Relaxed surfaces of RaAlSi5O2N7 (P1)

Miller indices refer to the conventional cell with roughly a = 4.9 Å, b = 6.8 Å, c = 6.8 Å, alpha = 74.5°, beta = 69.7°, gamma = 69.0°. A slab's termination, or an adsorbate's site, needn't be the most stable one. Unless it was free, the lattice is the bulk crystal's, which may come from another functional.

A (001) slab (4 Al, 28 N, 8 O, 4 Ra and 20 Si atoms), relaxed in r2SCAN with the first 22 atoms held:
64
Lattice="6.7883 0 0 3.2845 9.1642 0 0 0 28.5635" pbc="T T F"
Si 3.412 4.301 12.157
Si 8.449 8.883 12.157
N 4.207 2.774 12.312
N 9.243 7.356 12.312
N 1.828 1.122 12.874
N 6.865 5.704 12.874
Si 3.364 1.591 13.398
Si 8.401 6.174 13.398
N 4.513 0.305 13.607
N 2.761 4.887 13.607
Ra 6.805 2.805 14.282
Ra 5.054 7.387 14.282
N 3.247 2.355 14.943
N 8.284 6.937 14.943
Al 3.171 4.175 15.249
Al 8.207 8.757 15.249
O 6.41 0.331 15.885
O 4.658 4.913 15.885
Si 3.06 1.545 16.434
N 1.703 4.479 16.353
Si 8.096 6.127 16.434
N 6.739 9.061 16.353
Ra 0.097 0.103 8.324
N 8.172 4.114 8.555
N 6.287 8.808 8.552
Al 8.217 5.739 9.22
Al 3.248 1.217 9.357
O 4.702 2.102 9.571
O 2.779 6.833 9.567
Si 1.226 3.389 10.026
Si 6.256 7.949 10.001
N 1.646 1.725 10.089
N 6.717 6.336 10.082
N 4.693 8.23 10.845
Si 5.375 2.39 11.038
N 6.506 3.638 10.955
Si 3.581 6.932 11.018
O 7.231 8.895 11.029
O 2.201 4.264 11.082
Si 1.151 0.727 11.415
Si 6.187 5.319 11.373
N 6.209 0.915 11.486
N 4.448 5.525 11.507
N 1.506 1.806 17.199
N 6.526 6.399 17.154
Si 0.402 0.492 17.297
Si 5.431 5.084 17.329
O 4.046 2.375 17.425
O 9.044 6.998 17.481
Si 7.978 3.505 17.698
Si 6.255 8.053 17.679
N 6.257 3.621 17.766
N 4.531 8.218 17.792
Si 5.255 2.425 18.538
N 6.072 0.896 18.604
N 4.248 5.445 18.588
Si 3.511 7.008 18.572
N 1.893 3.785 19.205
N 6.937 8.567 19.158
Si 3.493 4.078 19.335
Si 8.563 8.658 19.303
N 4.484 2.902 19.959
N 2.891 7.668 19.987
Ra 1.9 1.111 20.279

A (001) slab (2 Al, 14 N, 4 O, 2 Ra and 10 Si atoms), relaxed in r2SCAN with the first 10 atoms held:
32
Lattice="4.9056 0 0 2.4242 6.3407 0 0 0 27.8891" pbc="T T F"
Si 2.107 4.723 12.157
N 3.817 4.92 12.312
N 4.511 2.108 12.874
Si 4.62 3.711 13.398
N 6.233 4.324 13.607
Ra 2.292 1.018 14.282
N 3.865 3.874 14.943
Al 2.138 4.453 15.249
O 6.886 6.106 15.885
N 1.331 3.19 16.353
Ra 0.177 0.256 8.109
N 1.482 2.64 8.539
Al 5.088 3.493 9.447
O 4.508 5.128 9.57
Si 2.252 2.327 10.002
N 3.933 2.186 10.065
N 1.413 1.02 10.872
O 1.647 3.634 10.927
Si 4.612 5.862 11.072
Si 4.65 1.345 11.427
N 6.285 6.124 11.434
Si 4.559 3.406 16.469
N 3.722 2.04 17.109
Si 4.571 0.562 17.354
O 4.118 4.663 17.368
N 1.335 0.811 17.724
Si 2.079 2.371 17.722
Si 4.499 5.785 18.527
N 6.211 5.955 18.578
N 1.908 3.19 19.153
Si 2.279 4.75 19.365
N 3.711 5.327 19.922

A (010) slab (4 Al, 28 N, 8 O, 4 Ra and 20 Si atoms), relaxed in r2SCAN with the first 22 atoms held:
64
Lattice="6.8416 0 0 3.4207 9.1956 0 0 0 28.4223" pbc="T T F"
Si 3.18 4.348 11.969
Si 4.891 8.946 11.969
N 2.41 2.81 12.137
N 4.12 7.408 12.137
O 4.694 1.231 12.708
O 6.404 5.829 12.708
Si 3.203 1.683 13.225
Si 4.913 6.281 13.225
N 2.164 0.309 13.453
N 3.874 4.906 13.453
Ra 6.735 2.787 14.211
Ra 8.446 7.384 14.211
N 3.405 2.477 14.743
N 5.115 7.075 14.743
Si 3.422 4.234 15.011
Si 5.133 8.832 15.011
N 0.25 0.287 15.522
N 1.96 4.884 15.522
N 4.816 4.527 16.006
N 6.526 9.124 16.006
Si 3.582 1.545 16.209
Si 5.293 6.142 16.209
Ra 0.156 0.152 8.207
N 5.227 4.373 8.496
N 6.913 9.002 8.461
Si 3.413 1.326 9.123
Si 5.164 5.891 9.099
N 1.998 2.117 9.311
N 3.864 6.898 9.308
N 4.909 1.831 9.769
N 6.609 6.445 9.794
Si 5.402 3.474 9.883
Si 7.108 8.05 9.856
N 8.66 8.211 10.641
Si 1.256 2.397 10.79
N 6.881 3.57 10.806
Si 2.992 6.965 10.753
O 4.462 4.26 11.021
O 6.205 8.877 11.023
Al 7.223 5.345 11.135
Al 5.478 0.756 11.183
N 0.448 0.952 11.374
N 2.173 5.588 11.418
N 6.84 6.269 16.91
Si 6.3 0.425 16.968
N 5.111 1.685 17.005
Si 8.016 5.017 16.998
O 2.659 2.357 17.282
O 4.404 7.034 17.345
Al 5.428 3.493 17.415
Al 7.098 8.007 17.38
N 7.223 3.583 17.58
N 8.888 8.222 17.617
Si 1.364 2.4 18.299
N 2.351 5.434 18.35
Si 3.045 7.005 18.338
N 0.577 0.859 18.36
O 6.314 8.601 18.946
O 4.614 3.858 18.996
Si 4.713 8.651 19.03
Si 3.032 4.086 19.111
N 2.153 2.853 19.754
N 3.677 7.643 19.79
Ra 4.821 1.038 19.887

A (101) slab (3 Al, 21 N, 6 O, 3 Ra and 15 Si atoms), relaxed in r2SCAN with the first 16 atoms held:
48
Lattice="6.7883 0 0 0.103 6.889 0 0 0 27.894" pbc="T T F"
O 0.754 6.009 12.165
Si 1.88 0.115 12.527
N 1.229 1.679 12.566
Si 6.564 4.766 12.551
N 5 5.543 12.591
O 3.126 3.78 13.447
Al 1.638 2.903 13.871
Si 3.88 5.181 13.852
N 0.17 4.037 14.031
N 2.777 6.54 13.99
Ra 5.273 1.471 14.744
N 4.757 5.025 15.344
N 1.715 1.899 15.419
Si 1.832 0.177 15.506
Si 6.502 4.886 15.476
N 0.399 6.399 15.729
O 5.905 0.721 7.752
N 6.154 3.464 8.373
N 3.179 0.626 8.474
Si 6.666 1.961 8.523
Si 4.678 0.041 8.577
O 1.455 5.537 9.299
Si 2.05 0.078 9.623
Al 6.719 4.694 9.583
N 0.866 1.398 9.801
N 5.278 5.912 9.813
Ra 3.487 3.338 10.402
N 6.749 3.728 11.213
N 3.009 6.835 11.163
Si 0.07 2.012 11.319
Si 4.742 6.714 11.296
N 5.313 1.349 11.532
O 2.498 4.191 16.364
Si 1.518 2.942 16.731
Si 3.725 5.2 16.695
N 6.741 3.713 16.794
N 3.07 6.766 16.815
O 4.883 1.972 17.707
Si 5.64 3.373 18.121
Al 3.417 1.083 18.204
N 4.512 4.71 18.158
N 1.932 2.253 18.269
Ra 6.791 6.788 18.982
Si 1.319 3.395 19.391
Si 3.545 5.44 19.42
N 6.483 3.328 19.58
N 3.845 0.101 19.669
N 2.203 4.654 19.958

A (021) slab (8 Al, 56 N, 16 O, 8 Ra and 40 Si atoms), relaxed in r2SCAN with the first 58 atoms held:
128
Lattice="9.8112 0 0 -2.3464 13.3207 0 0 0 27.9567" pbc="T T F"
Si -0.246 3.647 11.842
Si 4.659 3.647 11.842
O -0.366 7.702 11.889
O 4.539 7.702 11.889
Si -0.217 12.469 11.965
Si 4.689 12.469 11.965
N 1.369 0.678 12.279
N 6.275 0.678 12.279
Si 2.146 5.143 12.413
Si 7.052 5.143 12.413
Si 4.594 0.671 12.512
Si 9.5 0.671 12.512
N 3.904 2.232 12.484
N 8.81 2.232 12.484
N 1.366 3.641 12.491
N 6.272 3.641 12.491
N 3.856 5.058 12.649
N 8.762 5.058 12.649
Ra 2.37 9.618 12.574
Ra 7.275 9.618 12.574
Al 2.177 2.124 13.129
Al 7.083 2.124 13.129
Si -0.27 6.572 13.076
Si 4.636 6.572 13.076
N -0.317 11.298 13.166
N 4.589 11.298 13.166
N 1.381 6.242 13.51
N 6.286 6.242 13.51
O 4.151 0.116 13.978
O 9.057 0.116 13.978
N -1.085 7.207 14.457
N 3.821 7.207 14.457
O 2.019 2.04 14.899
O 6.925 2.04 14.899
Si -0.207 11.305 14.852
Si 4.698 11.305 14.852
Si 2.168 6.806 14.974
Si 7.074 6.806 14.974
N 1.408 8.336 15.288
N 6.314 8.336 15.288
Si 2.185 12.802 15.422
Si 7.09 12.802 15.422
Si -0.273 8.329 15.522
Si 4.633 8.329 15.522
N -0.963 9.89 15.493
N 3.943 9.89 15.493
N 1.405 11.299 15.5
N 6.31 11.299 15.5
Ra -0.151 3.956 15.583
Ra 4.755 3.956 15.583
N -1.011 12.716 15.658
N 3.895 12.716 15.658
Si 2.116 0.91 16.086
Si 7.021 0.91 16.086
Al 2.216 9.782 16.139
Al 7.121 9.782 16.139
N 2.068 5.636 16.175
N 6.974 5.636 16.175
O 3.505 10.472 8.082
N 6.427 5.042 8.504
N 1.524 5.073 8.51
O 4.427 0.271 8.933
O 9.439 0.253 8.932
Si 7.159 9.326 9.12
Si 2.544 9.442 9.118
Si 0.076 4.942 9.272
Si 4.966 4.937 9.259
N -0.919 6.311 9.314
N 3.988 6.311 9.295
N 1.663 7.972 9.297
Si 7.204 6.208 9.421
Si 2.299 6.282 9.389
N 6.487 7.86 9.435
N -0.988 9.326 9.439
Si 4.538 10.743 9.408
N 6.318 10.806 9.406
Ra 7.132 1.935 9.502
Ra 2.249 1.965 9.49
N 1.483 10.79 9.646
Si -0.159 10.721 9.741
Si 2.261 12.444 9.999
Si 7.099 12.396 9.973
N -0.374 3.617 10.148
N 4.53 3.615 10.147
Al -0.063 7.749 10.059
N 3.927 9.329 10.118
Al 4.761 7.73 10.163
N -1.036 11.936 10.436
N 3.948 12.057 10.356
O 1.806 5.926 10.981
O 6.713 5.867 10.984
N 1.44 12.834 11.473
N 6.358 12.809 11.472
N 3.778 0.652 16.449
N 8.697 0.674 16.453
O -0.682 7.714 16.972
O 4.219 7.661 16.972
N 1.264 1.527 17.484
N 6.247 1.419 17.557
Si 7.144 5.6 17.83
Si 2.282 5.594 17.891
O 1.997 9.642 17.921
O 6.881 9.646 17.919
Si 4.574 0.903 18.032
Si 9.401 0.92 18.076
Si 2.183 2.694 18.234
N 6.407 4.15 18.176
N 3.793 2.531 18.377
N 1.433 4.153 18.521
N 3.908 5.499 18.547
N 8.781 5.617 18.463
Si 4.642 7.093 18.501
Si -0.256 7.172 18.485
N 8.653 2.47 18.649
N 1.461 7.01 18.611
N 6.359 7.003 18.617
Si 6.909 2.595 18.687
Si 2.478 8.363 18.753
Si 7.347 8.368 18.761
Ra -0.285 11.636 18.8
Ra 4.62 11.72 18.819
Al -0.341 4.048 18.897
N 2.114 12.894 18.982
N 7.116 12.905 19.004
Al 4.851 3.896 19.095
N -1 8.321 19.479
N 3.925 8.279 19.485
O 5.91 2.635 19.993
